Relaxed crystal structures

Sm(HSeO3)(SeO3)·2H2O (P212121), relaxed in r2SCAN+rVV10:
{"group": "P2_12_12_1", "cell": {"a": 6.717, "b": 6.994, "c": 16.064}, "sites": [["Sm", "4a", 0.124, 0.1638, 0.2184], ["H", "4a", -0.0469, 0.7153, 0.6111], ["H", "4a", -0.0116, 0.9023, 0.9508], ["H", "4a", 0.0507, 0.473, 0.0869], ["H", "4a", 0.1106, 0.2857, 0.0357], ["H", "4a", 0.2159, 0.0782, 0.9136], ["Se", "4a", 0.1362, 0.368, 0.4237], ["Se", "4a", 0.1562, 0.3262, 0.7254], ["O", "4a", 0.0282, 0.8416, 0.7034], ["O", "4a", 0.077, 0.9704, 0.1052], ["O", "4a", 0.057, 0.2825, 0.5225], ["O", "4a", 0.1321, 0.1568, 0.3718], ["O", "4a", 0.0973, 0.1396, 0.9358], ["O", "4a", 0.1286, 0.355, 0.0882], ["O", "4a", 0.1923, 0.8434, 0.2687], ["O", "4a", 0.1918, 0.4883, 0.254]]}

Sm2SiO4(SeO4) (P-1), relaxed in r2SCAN+rVV10:
{"group": "P-1", "cell": {"a": 6.765, "b": 6.965, "c": 6.503, "alpha": 89.22, "beta": 104.09, "gamma": 87.51}, "sites": [["Sm", "2i", 0.2911, 0.1428, 0.0997], ["Sm", "2i", 0.2359, 0.6716, 0.3969], ["Si", "2i", 0.2979, 0.1701, 0.614], ["Se", "2i", 0.1947, 0.6604, 0.8782], ["O", "2i", 0.2529, 1.0013, 0.4385], ["O", "2i", 0.3788, 0.3465, 0.4919], ["O", "2i", 0.4853, 0.1166, 0.8255], ["O", "2i", 0.1157, 0.2204, 0.7317], ["O", "2i", 0.2456, 0.4981, 0.0721], ["O", "2i", 0.1049, 0.846, -0.0123], ["O", "2i", 0.0212, 0.6087, 0.6676], ["O", "2i", 0.3897, 0.7016, 0.7804]]}

Sm2(O2)(SeO3)2·2H2O (P21/c), relaxed in r2SCAN+rVV10:
{"group": "P2_1/c", "cell": {"a": 6.712, "b": 6.825, "c": 10.442, "beta": 109.31}, "sites": [["Sm", "4e", 0.0991, -0.1233, 0.2023], ["Se", "4e", 0.3292, 0.3388, 0.2134], ["O", "4e", 0.4382, 0.8993, 0.1691], ["O", "4e", 0.1659, 0.5341, 0.2114], ["O", "4e", 0.2196, 0.1909, 0.3062], ["O", "4e", 0.9891, 0.0988, 0.0287], ["O", "4e", 0.6624, 0.3444, 0.0612], ["H", "4e", 0.6338, 0.2422, -0.0089], ["H", "4e", 0.6556, 0.4697, 0.0171]]}

Sm(SeO4)(OH) (P-1), relaxed in r2SCAN+rVV10:
{"group": "P-1", "cell": {"a": 5.936, "b": 5.902, "c": 6.706, "alpha": 101.93, "beta": 102.36, "gamma": 75.85}, "sites": [["Sm", "2i", 0.7927, 0.7938, 0.8809], ["Se", "2i", 0.6472, 0.6451, 0.2766], ["O", "2i", 0.5155, 0.8618, 0.1411], ["O", "2i", 0.8608, 0.51, 0.142], ["O", "2i", 0.472, 0.473, 0.2753], ["O", "2i", 0.7624, 0.7581, 0.5073], ["O", "2i", 1.0096, 0.0331, 0.8189], ["H", "2i", 0.9976, 0.0668, 0.6825]]}

Sm4(HO2)(SeO4)4(OH)3 (P1), relaxed in r2SCAN+rVV10:
{"group": "P1", "cell": {"a": 9.437, "b": 7.258, "c": 6.657, "alpha": 87.81, "beta": 105.66, "gamma": 90.66}, "sites": [["Sm", "1a", 0.793, 0, 0.881], ["Sm", "1a", 0.2061, 0.0043, 0.1043], ["Sm", "1a", 0.3077, 0.5137, 0.8838], ["Sm", "1a", 0.7193, 0.4916, 0.1275], ["Se", "1a", 0.6437, -0.0185, 0.2744], ["Se", "1a", 0.3552, 0.0231, 0.713], ["Se", "1a", 0.1567, 0.4993, 0.2763], ["Se", "1a", 0.8673, 0.5037, 0.7323], ["O", "1a", 0.7131, 0.1636, 0.1747], ["O", "1a", 0.6804, 0.8185, 0.1263], ["O", "1a", 0.2898, 0.1894, 0.8296], ["O", "1a", 0.3185, 0.8401, 0.8477], ["O", "1a", 0.1984, 0.6774, 0.138], ["O", "1a", 0.1958, 0.3286, 0.1408], ["O", "1a", 0.8298, 0.6732, 0.8701], ["O", "1a", 0.8252, 0.3251, 0.8702], ["O", "1a", 0.4685, 0.0074, 0.2406], ["O", "1a", 0.5294, 0.0522, 0.7402], ["O", "1a", 0.986, 0.4936, 0.2804], ["O", "1a", 0.0396, 0.5045, 0.7334], ["O", "1a", 0.728, 0.9333, 0.5156], ["O", "1a", 0.2581, 1.0138, 0.4733], ["O", "1a", 0.2711, 0.4953, 0.5083], ["O", "1a", 0.7538, 0.5061, 0.5], ["O", "1a", 0.0145, 0.01, 0.7965], ["O", "1a", -0.0133, 0.1171, 0.6016], ["O", "1a", 0.9853, 0.9801, 0.1751], ["O", "1a", 0.534, 0.5154, 0.8229], ["O", "1a", 0.4907, 0.4765, 0.1853], ["H", "1a", 0.0634, 0.2103, 0.6355], ["H", "1a", 0.9821, -0.0056, 0.3179], ["H", "1a", 0.5462, 0.5352, 0.685], ["H", "1a", 0.4776, 0.4386, 0.319]]}

Sm4(HO2)(SeO4)4(OH)3·4H2O (P1), relaxed in r2SCAN+rVV10:
{"group": "P1", "cell": {"a": 9.525, "b": 7.248, "c": 7.501, "alpha": 104.29, "beta": 87.19, "gamma": 88.83}, "sites": [["Sm", "1a", 0.183, 0.019, 0.097], ["Sm", "1a", 0.8119, 0.9762, 0.9064], ["Sm", "1a", 0.672, 0.5279, 0.0984], ["Sm", "1a", 0.3176, 0.4679, 0.9044], ["Se", "1a", 0.5761, 0.0762, 0.254], ["Se", "1a", 0.4146, 0.9188, 0.743], ["Se", "1a", 0.0768, 0.5612, 0.2437], ["Se", "1a", 0.9145, 0.4372, 0.7588], ["O", "1a", 0.6614, 0.2125, 0.1356], ["O", "1a", 0.3364, 0.7848, 0.8681], ["O", "1a", 0.1523, 0.7012, 0.1232], ["O", "1a", 0.8285, 0.2866, 0.8558], ["O", "1a", 0.6551, 0.8659, 0.151], ["O", "1a", 0.3331, 0.1279, 0.8399], ["O", "1a", 0.165, 0.3567, 0.1494], ["O", "1a", 0.8394, 0.6428, 0.8781], ["O", "1a", 0.4126, 0.0716, 0.1996], ["O", "1a", 0.5832, 0.9198, 0.7688], ["O", "1a", 0.9103, 0.5444, 0.211], ["O", "1a", 0.0822, 0.4235, 0.7837], ["O", "1a", 0.5885, 0.1486, 0.4732], ["O", "1a", 0.3788, 0.8456, 0.5284], ["O", "1a", 0.1089, 0.639, 0.4599], ["O", "1a", 0.8784, 0.4049, 0.544], ["O", "1a", 0.1717, 0.0736, 0.4409], ["O", "1a", 0.8542, 0.8496, 0.578], ["O", "1a", 0.6415, 0.5698, 0.4386], ["O", "1a", 0.3226, 0.4265, 0.563], ["O", "1a", 0.9438, 0.0382, 0.1646], ["O", "1a", 0.0506, 0.974, 0.8463], ["O", "1a", 0.4364, 0.565, 0.1667], ["O", "1a", 0.5518, 0.4372, 0.8335], ["O", "1a", 0.868, 1.0581, 0.3383], ["H", "1a", 0.8837, 1.1903, 0.4059], ["H", "1a", 0.0846, 0.9919, 0.7289], ["H", "1a", 0.4056, 0.6501, 0.2832], ["H", "1a", 0.5887, 0.3517, 0.7201], ["H", "1a", 0.215, 0.1955, 0.4895], ["H", "1a", 0.9396, 0.7684, 0.5522], ["H", "1a", 0.6452, 0.6995, 0.5138], ["H", "1a", 0.4129, 0.4341, 0.4999], ["H", "1a", 0.2399, -0.0183, 0.4682], ["H", "1a", 0.8586, 0.9211, 0.481], ["H", "1a", 0.7204, 0.5052, 0.4805], ["H", "1a", 0.2568, 0.5145, 0.5255]]}

Sm4(HO2)(SeO3)4(OH)3·4H2O (P1), relaxed in r2SCAN+rVV10:
{"group": "P1", "cell": {"a": 9.428, "b": 7.168, "c": 6.833, "alpha": 102.44, "beta": 86.16, "gamma": 88.79}, "sites": [["Sm", "1a", 0.176, 0.029, 0.113], ["Sm", "1a", 0.7952, 0.9822, 0.8934], ["Sm", "1a", 0.6686, 0.5336, 0.1137], ["Sm", "1a", 0.3022, 0.4802, 0.8934], ["Se", "1a", 0.5738, 0.0846, 0.2982], ["Se", "1a", 0.3947, 0.9347, 0.7066], ["Se", "1a", 0.0813, 0.5746, 0.2975], ["Se", "1a", 0.8966, 0.4487, 0.7191], ["O", "1a", 0.624, 0.2155, 0.1253], ["O", "1a", 0.3391, 0.7957, 0.8692], ["O", "1a", 0.1363, 0.7121, 0.1353], ["O", "1a", 0.8334, 0.2967, 0.8628], ["O", "1a", 0.649, 0.8715, 0.1642], ["O", "1a", 0.3264, 0.1469, 0.8517], ["O", "1a", 0.1532, 0.3632, 0.1586], ["O", "1a", 0.8289, 0.6548, 0.8778], ["O", "1a", 0.3981, 0.0574, 0.273], ["O", "1a", 0.571, 0.9489, 0.7298], ["O", "1a", 0.9041, 0.5512, 0.2679], ["O", "1a", 0.0732, 0.4504, 0.745], ["O", "1a", 0.1289, 0.0811, 0.4913], ["O", "1a", 0.8415, 0.8926, 0.5286], ["O", "1a", 0.6338, 0.5859, 0.4896], ["O", "1a", 0.342, 0.4231, 0.516], ["O", "1a", 0.9293, 0.0697, 0.1681], ["O", "1a", 0.0507, 0.9337, 0.8183], ["O", "1a", 0.4206, 0.5852, 0.1951], ["O", "1a", 0.5518, 0.4376, 0.8124], ["O", "1a", 0.8675, 0.1973, 0.3487], ["H", "1a", 0.8782, 0.3245, 0.3166], ["H", "1a", 0.0665, 0.7968, 0.7758], ["H", "1a", 0.4025, 0.7217, 0.239], ["H", "1a", 0.5735, 0.3023, 0.7653], ["H", "1a", 0.1207, 0.215, 0.563], ["H", "1a", 0.8514, 0.769, 0.4324], ["H", "1a", 0.6293, 0.7207, 0.5596], ["H", "1a", 0.3412, 0.2902, 0.4416], ["H", "1a", 0.0977, 0.0133, 0.5988], ["H", "1a", 0.8674, 0.9906, 0.4556], ["H", "1a", 0.5977, 0.5196, 0.596], ["H", "1a", 0.3758, 0.4928, 0.4118]]}

Sm3Sc(HO2)(SeO4)4(OH)3·4H2O (P1), relaxed in r2SCAN+rVV10:
{"group": "P1", "cell": {"a": 9.366, "b": 7.15, "c": 7.544, "alpha": 104.72, "beta": 87.57, "gamma": 89.25}, "sites": [["Sc", "1a", 0.1744, 0.0104, 0.106], ["Sm", "1a", 0.8141, 0.977, 0.9136], ["Sm", "1a", 0.6717, 0.5307, 0.1003], ["Sm", "1a", 0.3162, 0.4714, 0.9024], ["Se", "1a", 0.5623, 0.0768, 0.2431], ["Se", "1a", 0.4096, 0.9196, 0.743], ["Se", "1a", 0.0792, 0.5534, 0.2409], ["Se", "1a", 0.9129, 0.4341, 0.7569], ["O", "1a", 0.6574, 0.2143, 0.1339], ["O", "1a", 0.3262, 0.7965, 0.8762], ["O", "1a", 0.151, 0.7039, 0.1245], ["O", "1a", 0.8264, 0.2826, 0.8547], ["O", "1a", 0.6469, 0.8668, 0.1439], ["O", "1a", 0.3331, 0.1351, 0.8217], ["O", "1a", 0.1651, 0.3451, 0.1412], ["O", "1a", 0.8457, 0.6441, 0.8829], ["O", "1a", 0.3988, 0.0741, 0.1762], ["O", "1a", 0.5824, 0.917, 0.7669], ["O", "1a", 0.9087, 0.5389, 0.2137], ["O", "1a", 0.0836, 0.4127, 0.7735], ["O", "1a", 0.572, 0.1468, 0.462], ["O", "1a", 0.3735, 0.8323, 0.5295], ["O", "1a", 0.1144, 0.6299, 0.4562], ["O", "1a", 0.8693, 0.4038, 0.5458], ["O", "1a", 0.1774, 0.0704, 0.4148], ["O", "1a", 0.872, 0.854, 0.5924], ["O", "1a", 0.6391, 0.5781, 0.4385], ["O", "1a", 0.327, 0.4236, 0.5605], ["O", "1a", 0.954, 0.0379, 0.1708], ["O", "1a", 0.0618, 0.9849, 0.877], ["O", "1a", 0.434, 0.5631, 0.1676], ["O", "1a", 0.5541, 0.4494, 0.8313], ["O", "1a", 0.8768, 0.0488, 0.3409], ["H", "1a", 0.8842, 0.1857, 0.4083], ["H", "1a", 0.1056, 1.0223, 0.7738], ["H", "1a", 0.4036, 0.6442, 0.2865], ["H", "1a", 0.5892, 0.3581, 0.72], ["H", "1a", 0.227, 0.1913, 0.464], ["H", "1a", 0.9581, 0.7708, 0.5631], ["H", "1a", 0.629, 0.7073, 0.5199], ["H", "1a", 0.421, 0.4344, 0.5051], ["H", "1a", 0.2377, 0.9736, 0.4504], ["H", "1a", 0.8717, 0.9195, 0.4917], ["H", "1a", 0.7209, 0.5208, 0.4847], ["H", "1a", 0.2624, 0.5137, 0.5215]]}

Sm3Hf(HO2)(SeO4)4(OH)4·3H2O (P1), relaxed in r2SCAN+rVV10:
{"group": "P1", "cell": {"a": 9.423, "b": 7.116, "c": 7.539, "alpha": 104.72, "beta": 87.9, "gamma": 89.16}, "sites": [["Hf", "1a", 0.1833, 0.0143, 0.1195], ["Sm", "1a", 0.8141, 0.9788, 0.9148], ["Sm", "1a", 0.6693, 0.5299, 0.0929], ["Sm", "1a", 0.3152, 0.4669, 0.8947], ["Se", "1a", 0.5676, 0.0768, 0.248], ["Se", "1a", 0.4095, 0.9175, 0.7504], ["Se", "1a", 0.0792, 0.5501, 0.2364], ["Se", "1a", 0.9099, 0.4328, 0.7559], ["O", "1a", 0.661, 0.2182, 0.1426], ["O", "1a", 0.3237, 0.8005, 0.8903], ["O", "1a", 0.1494, 0.698, 0.1139], ["O", "1a", 0.8177, 0.2808, 0.8471], ["O", "1a", 0.6487, 0.8668, 0.1393], ["O", "1a", 0.3297, 0.1321, 0.8311], ["O", "1a", 0.1696, 0.3407, 0.1412], ["O", "1a", 0.8448, 0.645, 0.8818], ["O", "1a", 0.4047, 0.0774, 0.1771], ["O", "1a", 0.5803, 0.9205, 0.7779], ["O", "1a", 0.9117, 0.5254, 0.2017], ["O", "1a", 0.0773, 0.4041, 0.7829], ["O", "1a", 0.5773, 0.1299, 0.4664], ["O", "1a", 0.3726, 0.8228, 0.5398], ["O", "1a", 0.1138, 0.6317, 0.4504], ["O", "1a", 0.8715, 0.4101, 0.5437], ["O", "1a", 0.172, 0.0587, 0.3915], ["O", "1a", 0.8788, 0.8622, 0.5954], ["O", "1a", 0.6513, 0.6, 0.4266], ["O", "1a", 0.3183, 0.4054, 0.5571], ["O", "1a", 0.9572, 0.0419, 0.1711], ["O", "1a", 0.0623, 0.9862, 0.8851], ["O", "1a", 0.4341, 0.5542, 0.1609], ["O", "1a", 0.5499, 0.4635, 0.8248], ["O", "1a", 0.8787, 0.0539, 0.3398], ["H", "1a", 0.886, 0.1919, 0.407], ["H", "1a", 0.1059, 0.0204, 0.7804], ["H", "1a", 0.4065, 0.5908, 0.2897], ["H", "1a", 0.5784, 0.392, 0.7015], ["H", "1a", 0.9633, 0.777, 0.5639], ["H", "1a", 0.6235, 0.7237, 0.5096], ["H", "1a", 0.2707, 0.284, 0.5005], ["H", "1a", 0.2356, 0.9791, 0.4429], ["H", "1a", 0.8776, 0.9282, 0.4948], ["H", "1a", 0.7333, 0.5534, 0.4803], ["H", "1a", 0.2597, 0.5043, 0.5234]]}

Sm3Sc(HO2)(SeO4)4(OH)3·4H2O (P1), relaxed in r2SCAN+rVV10:
{"group": "P1", "cell": {"a": 9.492, "b": 7.142, "c": 7.462, "alpha": 104.23, "beta": 87.45, "gamma": 88.61}, "sites": [["Sm", "1a", 0.183, 0.019, 0.097], ["Sm", "1a", 0.8099, 0.9764, 0.9113], ["Sc", "1a", 0.6662, 0.5238, 0.093], ["Sm", "1a", 0.3226, 0.4696, 0.9151], ["Se", "1a", 0.5763, 0.087, 0.2523], ["Se", "1a", 0.417, 0.9188, 0.7401], ["Se", "1a", 0.0799, 0.5624, 0.2506], ["Se", "1a", 0.912, 0.4444, 0.7765], ["O", "1a", 0.6619, 0.2253, 0.1322], ["O", "1a", 0.3394, 0.7821, 0.8651], ["O", "1a", 0.1614, 0.7042, 0.1334], ["O", "1a", 0.8249, 0.2879, 0.8658], ["O", "1a", 0.6574, 0.8722, 0.1601], ["O", "1a", 0.3298, 0.1283, 0.834], ["O", "1a", 0.1763, 0.3591, 0.1617], ["O", "1a", 0.828, 0.6452, 0.9014], ["O", "1a", 0.4127, 0.0793, 0.195], ["O", "1a", 0.584, 0.932, 0.7752], ["O", "1a", 0.9154, 0.538, 0.2073], ["O", "1a", 0.0797, 0.4337, 0.8067], ["O", "1a", 0.5821, 0.1796, 0.4726], ["O", "1a", 0.3833, 0.8434, 0.5237], ["O", "1a", 0.1081, 0.6428, 0.469], ["O", "1a", 0.8794, 0.4195, 0.5605], ["O", "1a", 0.1682, 0.0689, 0.4422], ["O", "1a", 0.8508, 0.8524, 0.5725], ["O", "1a", 0.6638, 0.5861, 0.4031], ["O", "1a", 0.321, 0.4124, 0.574], ["O", "1a", 0.944, 0.044, 0.1707], ["O", "1a", 0.0486, 0.9635, 0.8456], ["O", "1a", 0.458, 0.567, 0.1683], ["O", "1a", 0.5614, 0.4432, 0.8511], ["O", "1a", 0.8672, 0.0763, 0.3456], ["H", "1a", 0.8898, 0.2084, 0.4124], ["H", "1a", 0.0846, 0.9741, 0.7259], ["H", "1a", 0.4373, 0.6466, 0.2924], ["H", "1a", 0.6048, 0.3577, 0.7408], ["H", "1a", 0.2072, 0.1936, 0.4993], ["H", "1a", 0.9368, 0.7693, 0.5495], ["H", "1a", 0.7159, 0.7, 0.4637], ["H", "1a", 0.4105, 0.38, 0.5034], ["H", "1a", 0.238, 0.976, 0.4677], ["H", "1a", 0.8623, 0.9358, 0.4833], ["H", "1a", 0.7117, 0.4846, 0.4463], ["H", "1a", 0.2682, 0.5092, 0.5282]]}
